Relaxed surfaces of Lu3B3N (P-3m1)

Miller indices refer to the conventional cell with roughly a = 3.3 Å, c = 19.7 Å. A slab's termination, or an adsorbate's site, needn't be the most stable one. Unless it was free, the lattice is the bulk crystal's, which may come from another functional.

A (0001) slab (6 B, 6 Lu and 2 N atoms), relaxed in r2SCAN:
14
Lattice="3.2824 0 0 -1.6412 2.8427 0 0 0 31.5838" pbc="T T F"
Lu 1.641 0.948 7.579
N 0 1.895 8.865
Lu 0 0 10.287
B 1.641 0.948 12.116
B 0 1.895 12.145
Lu 0 0 13.959
B 1.641 0.948 15.794
B 0 1.895 15.79
Lu 0 0 17.625
B 1.641 0.948 19.438
B 0 1.895 19.468
Lu 0 0 21.297
N 1.641 0.948 22.719
Lu 0 1.895 24.005

A (10-15) slab (30 B, 30 Lu and 10 N atoms), relaxed in r2SCAN:
70
Lattice="3.2824 0 0 1.6412 24.1056 0 0 0 25.4373" pbc="T T F"
Lu 3.282 7.646 7.744
Lu 3.282 4.277 7.925
N 1.641 6.197 7.94
B 1.641 2.398 8.046
Lu 3.282 11.564 8.034
N 1.641 13.051 8.1
Lu 3.282 23.903 8.144
B 3.282 17.341 8.157
Lu 1.641 19.324 8.183
B 1.641 21.928 8.155
Lu 3.282 14.771 8.269
B 3.282 1.814 8.614
B 1.641 16.761 8.675
B 3.282 21.358 8.671
B 3.282 0.719 10.107
B 1.641 15.586 10.143
B 3.282 20.176 10.123
Lu 1.641 6.035 10.194
Lu 1.641 9.699 10.344
N 3.282 11.24 10.268
Lu 1.641 2.747 10.42
N 3.282 4.528 10.379
Lu 1.641 13.001 10.482
Lu 3.282 17.628 10.544
Lu 1.641 22.262 10.533
B 1.641 0.142 10.833
B 3.282 14.975 10.838
B 1.641 19.644 10.861
B 3.282 13.878 12.341
B 1.641 18.52 12.348
B 3.282 23.18 12.37
N 1.641 9.516 12.621
Lu 3.282 1.092 12.673
Lu 3.282 4.394 12.661
Lu 1.641 15.921 12.715
Lu 3.282 20.557 12.722
N 1.641 2.857 12.816
Lu 3.282 7.979 12.776
Lu 3.282 11.281 12.764
B 1.641 13.298 13.067
B 3.282 17.959 13.089
B 1.641 22.601 13.096
B 1.641 12.231 14.605
B 3.282 16.835 14.576
B 1.641 21.503 14.599
Lu 3.282 14.217 14.904
Lu 1.641 18.85 14.894
Lu 1.641 9.626 15.017
Lu 3.282 23.478 14.955
Lu 1.641 2.674 15.093
N 3.282 7.845 15.058
N 3.282 1.133 15.17
Lu 1.641 6.338 15.243
B 3.282 11.654 15.33
B 1.641 16.303 15.314
B 3.282 20.893 15.294
B 3.282 10.559 16.824
B 1.641 15.121 16.766
B 3.282 19.718 16.762
Lu 1.641 21.708 17.168
Lu 1.641 12.575 17.294
B 3.282 14.55 17.282
Lu 3.282 17.154 17.254
B 1.641 19.137 17.28
N 3.282 23.427 17.337
Lu 3.282 0.809 17.403
B 1.641 9.975 17.391
N 1.641 6.176 17.497
Lu 3.282 8.096 17.513
Lu 3.282 4.727 17.694
